Relaxed structures from a DFT study of these cases:
- I in place of one Al atom in the top plane of the Al/Sc-terminated Al3Sc(111) surface
- I in place of one Al atom 2.5 Å below the Al/Sc-terminated Al3Sc(111) surface
- I in place of one Al atom 4.9 Å below the Al/Sc-terminated Al3Sc(111) surface

They can include metastable forms, forms that only their symmetry keeps from distorting, and reference structures, such as a clean host or a free molecule. Many lattices were held, and may come from another functional. Learned potentials proposed many of the starting structures, and made any amorphous part.

A slab (53 Al, 1 I and 18 Sc atoms), relaxed in rev-vdW-DF2 with the first 24 atoms held:
72
Lattice="10.0212 0 0 -5.0106 8.6786 0 0 0 25.3" pbc="T T F"
Sc 3.34 0 5.5
Al 8.351 0 5.5
Al 0.835 1.446 5.5
Al 5.846 1.446 5.5
Sc -1.67 2.893 5.5
Al 3.34 2.893 5.5
Al 0.835 4.339 5.5
Al 5.846 4.339 5.5
Al -1.67 5.786 5.5
Sc 3.34 5.786 5.5
Al -4.176 7.232 5.5
Al 0.835 7.232 5.5
Al 1.67 0 7.862
Sc 6.681 0 7.862
Al -0.835 1.446 7.862
Al 4.176 1.446 7.862
Sc 1.67 2.893 7.862
Al 6.681 2.893 7.862
Al -0.835 4.339 7.862
Al 4.175 4.339 7.862
Sc -3.34 5.786 7.862
Al 1.67 5.786 7.862
Al -0.835 7.232 7.862
Al 4.175 7.232 7.862
Sc 0 0.004 10.237
Al 5.017 0.001 10.244
Al 7.516 1.447 10.239
Al 2.507 1.453 10.239
Al 0.01 2.894 10.24
Sc 5.014 2.894 10.237
Al -2.509 4.348 10.24
Al 2.509 4.345 10.235
Sc 0.004 5.792 10.232
Al 5.015 5.791 10.239
Al -2.502 7.239 10.235
Al 2.503 7.238 10.244
Sc 3.339 0.01 12.625
Al 8.346 0.005 12.614
Al 0.828 1.434 12.622
Al 5.852 1.444 12.613
Sc -1.664 2.904 12.605
Al 3.346 2.893 12.601
Al 0.841 4.338 12.591
Al 5.838 4.327 12.622
Al -1.674 5.79 12.591
Sc 3.35 5.789 12.625
Al -4.178 7.237 12.601
Al 0.833 7.228 12.609
Sc 1.678 2.884 14.932
Sc 6.67 5.788 14.932
Al 4.187 1.441 15.044
Al -0.852 1.481 15.007
Al 6.72 2.896 15.007
Al -0.836 4.338 14.965
Al 1.699 5.753 14.981
Al -0.877 7.24 14.981
Al 4.165 7.239 15.044
Sc 1.664 8.668 14.996
Al 1.687 0.005 15.061
Al 4.172 4.356 15.061
Sc -0.005 5.776 17.267
Sc 9.904 0.059 17.363
Sc 5.122 2.82 17.364
Al 2.496 7.04 17.398
Al -0.16 8.575 17.398
Al 2.493 1.43 17.511
Al 0.082 2.984 17.477
Al -2.468 4.457 17.477
Al 5.003 5.766 17.511
Al 2.565 4.296 17.562
Al -2.571 7.262 17.562
I 7.494 1.399 18.858

A slab (53 Al, 1 I and 18 Sc atoms), relaxed in rev-vdW-DF2 with the first 24 atoms held:
72
Lattice="10.0212 0 0 -5.0106 8.6786 0 0 0 25.3" pbc="T T F"
Sc 3.34 0 5.5
Al 8.351 0 5.5
Al 0.835 1.446 5.5
Al 5.846 1.446 5.5
Sc -1.67 2.893 5.5
Al 3.34 2.893 5.5
Al 0.835 4.339 5.5
Al 5.846 4.339 5.5
Al -1.67 5.786 5.5
Sc 3.34 5.786 5.5
Al -4.176 7.232 5.5
Al 0.835 7.232 5.5
Al 1.67 0 7.862
Sc 6.681 0 7.862
Al -0.835 1.446 7.862
Al 4.176 1.446 7.862
Sc 1.67 2.893 7.862
Al 6.681 2.893 7.862
Al -0.835 4.339 7.862
Al 4.175 4.339 7.862
Sc -3.34 5.786 7.862
Al 1.67 5.786 7.862
Al -0.835 7.232 7.862
Al 4.175 7.232 7.862
Sc -0.001 0.003 10.24
Al 5.016 0.003 10.246
Al 7.515 1.447 10.242
Al 2.504 1.452 10.24
Al 0.003 2.894 10.239
Sc 5.013 2.894 10.239
Al -2.51 4.347 10.241
Al 2.509 4.343 10.231
Sc 0.003 5.791 10.237
Al 5.018 5.79 10.235
Al -2.502 7.238 10.236
Al 2.503 7.242 10.242
Sc 3.344 0.016 12.626
Al 8.345 0.007 12.617
Al 0.825 1.437 12.62
Al 5.848 1.454 12.621
Sc -1.672 2.901 12.618
Al 3.345 2.9 12.599
Al 0.836 4.343 12.589
Al 5.838 4.333 12.626
Al -1.679 5.795 12.593
Sc 3.345 5.792 12.61
Al -4.178 7.235 12.6
Al 0.837 7.235 12.613
Sc 1.671 2.905 14.905
Sc -3.343 5.807 14.943
Al 1.683 0.017 15.035
Sc 6.679 0.004 15.009
Al 9.154 1.49 15.032
Al 6.712 2.905 15.049
Al -0.838 4.344 14.967
Al 4.158 4.371 15.04
Al 1.697 5.773 14.984
Al -0.861 7.232 14.961
Al 4.165 7.237 15.017
Al 4.182 1.449 15.065
Sc 9.945 0.016 17.328
Sc -0.017 5.77 17.265
Al 2.431 1.437 17.416
Al 0.008 2.939 17.432
Sc 5.029 2.886 17.384
Al -2.489 4.397 17.434
Al 2.501 7.077 17.359
Al -0.12 8.59 17.431
Al 2.493 4.325 17.495
Al 4.989 5.794 17.506
Al -2.524 7.264 17.52
I 5.872 1.378 19.639

A slab (53 Al, 1 I and 18 Sc atoms), relaxed in rev-vdW-DF2 with the first 24 atoms held:
72
Lattice="10.0212 0 0 -5.0106 8.6786 0 0 0 25.3" pbc="T T F"
Sc 3.34 0 5.5
Al 8.351 0 5.5
Al 0.835 1.446 5.5
Al 5.846 1.446 5.5
Sc -1.67 2.893 5.5
Al 3.34 2.893 5.5
Al 0.835 4.339 5.5
Al 5.846 4.339 5.5
Al -1.67 5.786 5.5
Sc 3.34 5.786 5.5
Al -4.176 7.232 5.5
Al 0.835 7.232 5.5
Al 1.67 0 7.862
Sc 6.681 0 7.862
Al -0.835 1.446 7.862
Al 4.176 1.446 7.862
Sc 1.67 2.893 7.862
Al 6.681 2.893 7.862
Al -0.835 4.339 7.862
Al 4.175 4.339 7.862
Sc -3.34 5.786 7.862
Al 1.67 5.786 7.862
Al -0.835 7.232 7.862
Al 4.175 7.232 7.862
Sc 0 0.012 10.246
Al 5.023 0.007 10.245
Al 7.522 1.456 10.236
Al 0.003 2.895 10.23
Sc 5.021 2.899 10.246
Al -2.506 4.343 10.23
Al 2.529 4.35 10.225
Sc 0.007 5.798 10.236
Al 2.504 7.247 10.245
Al -2.508 7.259 10.225
Al 2.5 1.47 10.251
Al 5.033 5.793 10.251
Al 0.916 4.334 12.504
Al -1.715 5.854 12.504
Sc 3.335 0.019 12.637
Al 8.341 0 12.6
Al 5.851 1.437 12.6
Al 0.833 1.463 12.631
Al 3.366 2.901 12.633
Al 5.861 4.346 12.631
Sc 3.359 5.791 12.637
Al 0.826 7.217 12.644
Al -4.182 7.259 12.633
Sc -1.659 2.913 12.664
Al 1.694 0.024 15.046
Sc 6.687 0.011 14.957
Al 9.193 1.287 15.023
Al 6.539 2.82 15.023
Sc 1.643 2.935 14.966
Al 4.184 4.372 15.046
Sc -3.291 5.783 14.966
Al 4.132 1.47 15.061
Al 1.849 5.877 15.088
Al 4.217 7.206 15.06
Al -0.846 7.433 15.088
I -0.873 4.274 15.182
Sc 0.027 5.833 17.33
Sc 0.035 0.025 17.352
Sc 5.014 2.936 17.352
Al 2.54 1.451 17.538
Al 7.557 1.519 17.531
Al 2.513 4.386 17.537
Al 4.997 5.818 17.537
Al -2.469 7.263 17.538
Al 5.016 0.058 17.573
Al 2.551 7.266 17.573
Al 0.095 2.852 17.869
Al 7.434 4.401 17.868

A slab (53 Al, 1 I and 18 Sc atoms), relaxed in rev-vdW-DF2 with the first 24 atoms held:
72
Lattice="10.0212 0 0 -5.0106 8.6786 0 0 0 25.3" pbc="T T F"
Sc 3.34 0 5.5
Al 8.351 0 5.5
Al 0.835 1.446 5.5
Al 5.846 1.446 5.5
Sc -1.67 2.893 5.5
Al 3.34 2.893 5.5
Al 0.835 4.339 5.5
Al 5.846 4.339 5.5
Al -1.67 5.786 5.5
Sc 3.34 5.786 5.5
Al -4.176 7.232 5.5
Al 0.835 7.232 5.5
Al 1.67 0 7.862
Sc 6.681 0 7.862
Al -0.835 1.446 7.862
Al 4.176 1.446 7.862
Sc 1.67 2.893 7.862
Al 6.681 2.893 7.862
Al -0.835 4.339 7.862
Al 4.175 4.339 7.862
Sc -3.34 5.786 7.862
Al 1.67 5.786 7.862
Al -0.835 7.232 7.862
Al 4.175 7.232 7.862
Sc 0.006 0.009 10.244
Al 5.016 0.007 10.236
Al 7.517 1.447 10.229
Al 2.503 1.456 10.241
Al 0.005 2.896 10.241
Sc 5.013 2.902 10.245
Al -2.508 4.345 10.238
Al 2.5 4.338 10.248
Sc 0.001 5.79 10.239
Al 5.014 5.789 10.239
Al -2.506 7.23 10.248
Al 2.508 7.24 10.235
Sc 3.336 0.008 12.612
Al 5.84 1.446 12.596
Al 0.826 1.477 12.633
Sc -1.67 2.895 12.604
Al 3.331 2.897 12.619
Al 5.872 4.342 12.629
Al 0.812 4.36 12.635
Al -1.65 5.781 12.632
Sc 3.342 5.786 12.611
Al -4.175 7.237 12.613
Al 0.844 7.257 12.593
Al 3.34 8.674 12.596
Sc 6.679 0.009 14.935
Al 1.702 0.007 15.002
Al 4.155 1.411 15.012
Al 9.172 1.44 14.966
Sc 1.628 2.928 15.021
Al 6.73 2.891 15.002
Al 4.178 4.344 14.962
Sc -3.328 5.78 14.975
Al 1.676 5.806 15.018
Al -0.832 7.236 15.012
Al 4.15 7.201 15
Sc 5.01 2.874 17.261
Sc 5.024 8.65 17.272
Al -0.114 2.801 17.415
Al 7.486 4.251 17.407
Al 2.593 4.353 17.409
Sc -0.007 5.738 17.38
Al -2.473 7.245 17.44
Al 2.556 7.235 17.412
Al 4.97 0.004 17.478
Al 2.514 1.424 17.47
Al 4.999 5.761 17.504
Al 7.498 1.395 17.564
I 0.865 4.464 19.811

A slab (53 Al, 1 I and 18 Sc atoms), relaxed in rev-vdW-DF2 with the first 24 atoms held:
72
Lattice="10.0212 0 0 -5.0106 8.6786 0 0 0 25.3" pbc="T T F"
Sc 3.34 0 5.5
Al 8.351 0 5.5
Al 0.835 1.446 5.5
Al 5.846 1.446 5.5
Sc -1.67 2.893 5.5
Al 3.34 2.893 5.5
Al 0.835 4.339 5.5
Al 5.846 4.339 5.5
Al -1.67 5.786 5.5
Sc 3.34 5.786 5.5
Al -4.176 7.232 5.5
Al 0.835 7.232 5.5
Al 1.67 0 7.862
Sc 6.681 0 7.862
Al -0.835 1.446 7.862
Al 4.176 1.446 7.862
Sc 1.67 2.893 7.862
Al 6.681 2.893 7.862
Al -0.835 4.339 7.862
Al 4.175 4.339 7.862
Sc -3.34 5.786 7.862
Al 1.67 5.786 7.862
Al -0.835 7.232 7.862
Al 4.175 7.232 7.862
Al -2.423 4.336 10.133
Al 4.967 5.855 10.133
Al 2.498 1.438 10.239
Al -0.003 8.669 10.239
Sc 10.014 0.008 10.256
Al 7.513 1.458 10.262
Al 0.036 2.89 10.272
Sc 5.012 2.896 10.267
Al 2.517 4.342 10.262
Sc 0.011 5.783 10.257
Al -2.519 7.209 10.281
Al 2.485 7.262 10.271
Al 8.352 0.002 12.643
Al 5.869 1.273 12.62
Al 0.805 1.465 12.646
Al 3.179 2.826 12.62
Al 0.836 4.341 12.643
Al 0.866 7.215 12.647
Sc 3.346 0.01 12.654
Sc 8.338 2.909 12.66
I 5.834 4.319 12.711
Sc 3.361 5.782 12.66
Al -1.524 5.868 12.671
Al -4.177 7.4 12.671
Sc 6.708 0.008 14.998
Al -0.806 1.454 15.042
Sc 1.664 2.92 14.998
Sc -3.328 5.806 15.024
Al 1.662 5.814 15.042
Al 1.738 0.042 15.092
Al 4.209 1.505 15.059
Al -0.845 4.348 15.07
Al 4.188 7.227 15.07
Al -0.832 7.312 15.092
Al 6.827 2.831 15.296
Al 4.049 4.435 15.296
Sc 0.025 0.022 17.353
Sc 5.027 2.92 17.416
Sc 0.007 5.818 17.353
Al -0.025 2.926 17.536
Al 2.547 7.227 17.536
Al 5.008 0.029 17.555
Al 2.532 1.458 17.555
Al -2.474 4.365 17.634
Al 5.019 5.826 17.634
Al -2.475 7.282 17.611
Al 7.544 1.455 17.682
Al 2.499 4.367 17.682
